Relaxed surfaces of BaPo (Fm-3m)

Miller indices refer to the conventional cell with roughly a = 7.2 Å. A slab's termination, or an adsorbate's site, needn't be the most stable one. Unless it was free, the lattice is the bulk crystal's, which may come from another functional.

A (100) slab with O added as an adsorbate (3 Ba, 1 O and 3 Po atoms), relaxed in r2SCAN+rVV10 with the first 4 atoms held:
7
Lattice="5.0543 0 0 0 5.0543 0 0 0 22.9478" pbc="T T F"
Po 2.527 2.527 6.629
Ba 0 0 6.725
Po 0 0 10.224
Ba 2.527 2.527 10.224
Ba 5.041 0.002 13.769
O 0.354 2.529 13.949
Po 2.494 2.529 13.927

A (100) slab with O added as an adsorbate (3 Ba, 1 O and 3 Po atoms), relaxed in r2SCAN+rVV10 with the first 4 atoms held:
7
Lattice="5.0543 0 0 0 5.0543 0 0 0 22.9478" pbc="T T F"
Po 2.527 2.527 6.629
Ba 0 0 6.725
Po 0 0 10.224
Ba 2.527 2.527 10.224
O 2.867 2.52 12.761
Ba 3.759 0.002 13.45
Po 1.513 2.528 14.413

A (100) slab with S added as an adsorbate (3 Ba, 3 Po and 1 S atoms), relaxed in r2SCAN+rVV10 with the first 4 atoms held:
7
Lattice="5.0543 0 0 0 5.0543 0 0 0 22.9478" pbc="T T F"
Po 2.527 2.527 6.629
Ba 0 0 6.725
Po 0 0 10.224
Ba 2.527 2.527 10.224
Po 3.43 2.455 13.608
Ba 0.943 4.994 14.343
S 2.044 2.47 15.721

A (100) slab (3 Ba and 3 Po atoms), relaxed in r2SCAN+rVV10 with the first 4 atoms held:
6
Lattice="5.0543 0 0 0 5.0543 0 0 0 22.9478" pbc="T T F"
Po 2.527 2.527 6.629
Ba 0 0 6.725
Po 0 0 10.224
Ba 2.527 2.527 10.224
Ba 5.052 5.053 13.724
Po 2.526 2.526 13.821
